Relaxed structures from a DFT study of C on O's site next to Ge on Ga's site in Ga2O3 (C2/m); at a 4-fold site of O and a 4-fold site of Ga

They can include metastable forms, forms that only their symmetry keeps from distorting, and reference structures, such as a clean host or a free molecule. Many lattices were held, and may come from another functional. Learned potentials proposed many of the starting structures, and made any amorphous part.

A supercell with the defect (1 C, 31 Ga, 1 Ge and 47 O atoms, charge -1), relaxed in r2SCAN:
80
Lattice="-7.5171 -1.5199 5.6388 -6.1283 7.5996 -0.0022 -4.7395 -7.5996 -5.6432" pbc="T T T"
O -8.838 -3.044 -5.291
Ga -6.948 -6.084 -4.589
Ga -6.955 -3.044 -4.594
O -5.038 -6.075 -4.291
O -11.161 -1.536 -4.309
Ga -10.151 -3.032 -3.954
Ga -10.188 -0.009 -4.016
O -7.329 -1.514 -3.45
O -7.285 -7.611 -3.437
O -7.302 -4.562 -3.424
O -9.749 -0.064 -2.259
O -9.745 3.106 -2.266
O -9.652 -6.085 -2.196
O -9.676 -3.041 -2.188
O -3.575 -1.499 -2.213
Ga -6.791 -4.554 -1.653
Ga -12.973 -3.081 -1.705
Ga -6.867 -1.497 -1.673
Ga -12.922 -0.007 -1.661
Ge -6.882 1.529 -1.611
O -5.832 0.05 -1.453
O -11.949 -4.578 -1.366
O -5.847 -2.997 -1.399
O -11.986 -1.563 -1.397
O -11.923 1.518 -1.388
O -5.822 3.004 -1.447
Ga -10.028 -7.602 -1.054
Ga -9.979 1.522 -1.105
Ga -10.033 -4.564 -1.049
Ga -3.934 -3.031 -1.046
Ga -10.073 -1.524 -1.029
Ga -3.905 0.006 -1.045
O -8.138 -4.576 -0.353
O -14.293 -3.057 -0.369
O -8.172 -1.59 -0.371
O -2.02 0.021 -0.363
O -8.166 4.647 -0.395
O -14.266 -0.001 -0.339
C -8.184 1.521 -0.348
O -4.098 -1.476 0.344
O -10.296 3.162 0.343
O -10.198 -6.096 0.358
O -10.222 -3.083 0.36
O -16.332 -1.507 0.352
O -10.3 -0.12 0.352
O -4.094 1.524 0.353
Ga -8.329 -3.015 1.04
Ga -14.451 -1.531 1.03
Ga -8.335 0.064 0.988
Ga -14.434 1.538 1.038
Ga -8.332 2.973 0.985
Ga -8.328 6.061 1.025
O -12.572 -4.545 1.34
O -6.434 -3.024 1.408
O -12.573 -1.536 1.38
O -6.39 -0.016 1.443
O -12.54 1.521 1.382
O -6.387 3.055 1.433
Ga -11.573 -6.062 1.619
Ga -11.558 -3.042 1.655
Ga -5.404 -1.526 1.677
Ga -11.561 -0.015 1.669
Ga -5.427 1.519 1.675
Ga -11.554 3.053 1.663
O -8.679 -4.553 2.198
O -8.688 -1.49 2.183
O -14.749 0.006 2.25
O -8.685 4.526 2.163
O -8.802 1.518 2.282
O -11.081 -0.004 3.442
O -11.099 3.038 3.445
O -11.031 6.068 3.447
Ga -8.214 -1.509 3.948
Ga -8.217 1.505 3.989
Ga -14.35 3.047 3.971
O -7.198 -0.006 4.282
O -13.339 4.566 4.25
Ga -11.416 1.513 4.59
Ga -11.436 4.557 4.593
O -9.551 1.517 5.307

A supercell with the defect (1 C, 31 Ga, 1 Ge and 47 O atoms, charge -1), relaxed in HSE06:
80
Lattice="-7.5171 -1.5199 5.6388 -6.1283 7.5996 -0.0022 -4.7395 -7.5996 -5.6432" pbc="T T T"
O -8.833 -3.045 -5.282
Ga -6.943 -6.086 -4.589
Ga -6.951 -3.045 -4.594
O -5.031 -6.076 -4.295
O -11.154 -1.537 -4.316
Ga -10.156 -3.035 -3.958
Ga -10.192 -0.011 -4.02
O -7.259 -7.611 -3.436
O -7.278 -4.564 -3.424
O -7.306 -1.516 -3.45
O -9.77 -0.065 -2.264
O -9.767 3.107 -2.269
O -9.675 -6.085 -2.196
O -9.703 -3.04 -2.19
O -3.605 -1.499 -2.214
Ga -6.786 -4.555 -1.652
Ga -12.964 -3.079 -1.702
Ga -6.863 -1.499 -1.672
Ga -12.917 -0.006 -1.659
Ge -6.879 1.53 -1.609
O -11.953 -4.577 -1.361
O -5.854 -2.998 -1.394
O -11.992 -1.56 -1.392
O -5.844 0.052 -1.443
O -11.927 1.518 -1.383
O -5.833 3.002 -1.437
Ga -10.029 -7.601 -1.056
Ga -10.035 -4.561 -1.05
Ga -9.978 1.522 -1.119
Ga -3.939 -3.033 -1.043
Ga -10.075 -1.521 -1.028
Ga -3.906 0.005 -1.046
O -8.14 -4.578 -0.364
O -14.295 -3.058 -0.381
O -8.174 -1.596 -0.384
O -2.021 0.023 -0.376
C -8.192 1.522 -0.352
O -8.169 4.654 -0.409
O -14.268 -0.001 -0.347
O -10.195 -6.096 0.369
O -10.221 -3.086 0.371
O -16.328 -1.508 0.361
O -4.094 -1.472 0.355
O -10.3 -0.132 0.365
O -4.088 1.524 0.361
O -10.295 3.175 0.358
Ga -8.325 -3.011 1.04
Ga -14.449 -1.532 1.032
Ga -8.333 0.07 0.99
Ga -14.432 1.541 1.038
Ga -8.332 2.968 0.988
Ga -8.323 6.057 1.024
O -12.567 -4.547 1.335
O -6.43 -3.021 1.405
O -12.572 -1.538 1.377
O -6.381 -0.012 1.438
O -12.537 1.521 1.377
O -6.377 3.052 1.426
Ga -11.577 -6.063 1.617
Ga -11.565 -3.043 1.653
Ga -5.41 -1.524 1.675
Ga -11.57 -0.017 1.665
Ga -5.427 1.52 1.673
Ga -11.562 3.055 1.66
O -8.654 -4.551 2.199
O -8.662 -1.488 2.185
O -8.656 4.526 2.165
O -14.73 0.007 2.257
O -8.779 1.518 2.291
O -11.11 -0.005 3.439
O -11.125 3.035 3.444
O -11.056 6.068 3.446
Ga -8.205 -1.509 3.949
Ga -8.209 1.506 3.995
Ga -14.346 3.049 3.972
O -7.201 -0.006 4.288
O -13.343 4.566 4.254
Ga -11.418 1.511 4.587
Ga -11.437 4.555 4.59
O -9.553 1.516 5.299

A supercell with the defect (1 C, 31 Ga, 1 Ge and 47 O atoms, charge -1), relaxed in PBEsol:
80
Lattice="-7.5171 -1.5199 5.6388 -6.1283 7.5996 -0.0022 -4.7395 -7.5996 -5.6432" pbc="T T T"
O -8.837 -3.045 -5.293
Ga -6.945 -6.085 -4.587
Ga -6.953 -3.045 -4.592
O -5.034 -6.076 -4.289
O -11.157 -1.537 -4.31
Ga -10.149 -3.033 -3.953
Ga -10.187 -0.01 -4.013
O -7.337 -1.516 -3.452
O -7.29 -7.612 -3.438
O -7.308 -4.564 -3.424
O -9.738 -0.062 -2.258
O -9.735 3.103 -2.264
O -9.645 -6.084 -2.196
O -9.669 -3.04 -2.187
O -3.569 -1.5 -2.213
Ga -6.792 -4.556 -1.655
Ga -12.971 -3.079 -1.706
Ga -6.87 -1.499 -1.675
Ga -12.923 -0.006 -1.663
Ge -6.885 1.529 -1.612
O -5.835 0.045 -1.454
O -11.95 -4.577 -1.366
O -5.85 -2.998 -1.402
O -11.987 -1.562 -1.4
O -11.925 1.517 -1.39
O -5.824 3.007 -1.447
Ga -10.028 -7.601 -1.058
Ga -10.034 -4.563 -1.052
Ga -9.981 1.521 -1.102
Ga -3.937 -3.032 -1.047
Ga -10.074 -1.522 -1.031
Ga -3.905 0.005 -1.047
O -8.138 -4.574 -0.352
O -14.292 -3.057 -0.369
O -8.172 -1.588 -0.37
O -2.019 0.02 -0.363
O -8.167 4.644 -0.394
O -14.265 -0.001 -0.339
C -8.189 1.521 -0.34
O -4.097 -1.478 0.343
O -10.299 3.159 0.342
O -10.199 -6.095 0.357
O -10.223 -3.081 0.36
O -16.333 -1.508 0.35
O -10.304 -0.117 0.35
O -4.092 1.523 0.351
Ga -8.327 -3.014 1.042
Ga -14.45 -1.533 1.031
Ga -8.333 0.066 0.993
Ga -14.434 1.54 1.04
Ga -8.331 2.973 0.988
Ga -8.325 6.06 1.027
O -12.569 -4.546 1.34
O -6.433 -3.021 1.41
O -12.572 -1.537 1.38
O -6.386 -0.013 1.444
O -12.54 1.522 1.383
O -6.383 3.055 1.432
Ga -11.572 -6.063 1.623
Ga -11.559 -3.043 1.657
Ga -5.403 -1.524 1.679
Ga -11.565 -0.015 1.668
Ga -5.424 1.521 1.675
Ga -11.556 3.055 1.664
O -8.685 -4.551 2.198
O -8.693 -1.487 2.182
O -14.757 0.006 2.246
O -8.689 4.525 2.163
O -8.81 1.519 2.286
O -11.08 -0.005 3.44
O -11.094 3.039 3.445
O -11.024 6.068 3.448
Ga -8.213 -1.508 3.946
Ga -8.215 1.506 3.988
Ga -14.352 3.048 3.97
O -13.342 4.567 4.249
O -7.2 -0.006 4.282
Ga -11.415 1.513 4.586
Ga -11.437 4.557 4.59
O -9.549 1.516 5.309

A supercell with the defect (1 C, 31 Ga, 1 Ge and 47 O atoms, charge -1), relaxed in RPBE:
80
Lattice="-7.5171 -1.5199 5.6388 -6.1283 7.5996 -0.0022 -4.7395 -7.5996 -5.6432" pbc="T T T"
O -8.85 -3.046 -5.305
Ga -6.958 -6.084 -4.577
Ga -6.961 -3.045 -4.585
O -5.044 -6.076 -4.276
O -11.166 -1.536 -4.295
Ga -10.183 -0.008 -4.009
Ga -10.142 -3.031 -3.949
O -7.342 -7.612 -3.429
O -7.356 -4.562 -3.417
O -7.382 -1.515 -3.448
O -9.682 -0.063 -2.264
O -9.679 3.102 -2.272
O -9.598 -6.084 -2.205
O -9.614 -3.04 -2.193
O -3.517 -1.499 -2.22
Ga -6.795 -4.556 -1.657
Ga -12.982 -3.082 -1.711
Ga -6.879 -1.497 -1.678
Ga -12.927 -0.006 -1.663
Ge -6.889 1.529 -1.608
O -5.828 0.047 -1.468
O -5.818 3.005 -1.461
O -11.944 -4.578 -1.378
O -5.841 -2.995 -1.422
O -11.978 -1.565 -1.422
O -11.914 1.517 -1.408
Ga -10.02 -7.601 -1.068
Ga -10.024 -4.564 -1.061
Ga -3.927 -3.033 -1.06
Ga -3.898 0.005 -1.054
Ga -9.965 1.521 -1.096
Ga -10.065 -1.523 -1.041
O -14.282 -3.057 -0.356
O -8.159 -1.582 -0.353
O -8.157 4.637 -0.377
O -8.126 -4.572 -0.339
O -14.255 0 -0.326
O -2.012 0.019 -0.348
C -8.173 1.521 -0.328
O -10.206 -6.096 0.345
O -10.232 -3.079 0.345
O -16.343 -1.506 0.339
O -4.111 -1.481 0.329
O -10.315 -0.105 0.33
O -4.108 1.524 0.34
O -10.312 3.147 0.32
Ga -14.458 -1.531 1.04
Ga -8.338 0.066 0.995
Ga -8.338 2.974 0.988
Ga -8.338 6.061 1.039
Ga -8.336 -3.015 1.052
Ga -14.442 1.539 1.05
O -12.575 -4.546 1.354
O -6.438 -3.024 1.425
O -12.575 -1.536 1.389
O -12.546 1.522 1.395
O -6.397 -0.017 1.467
O -6.396 3.06 1.454
Ga -11.567 -6.065 1.625
Ga -11.551 -3.043 1.659
Ga -5.396 -1.527 1.683
Ga -11.555 -0.014 1.671
Ga -5.426 1.522 1.676
Ga -11.546 3.052 1.666
O -8.733 -4.551 2.205
O -8.745 -1.486 2.187
O -8.746 4.523 2.167
O -14.802 0.005 2.257
O -8.862 1.52 2.287
O -11.034 -0.006 3.435
O -11.05 3.041 3.44
O -10.974 6.067 3.443
Ga -8.224 -1.508 3.943
Ga -8.222 1.506 3.978
Ga -14.358 3.047 3.97
O -13.338 4.568 4.239
O -7.195 -0.006 4.271
Ga -11.407 1.513 4.579
Ga -11.431 4.559 4.586
O -9.54 1.516 5.318
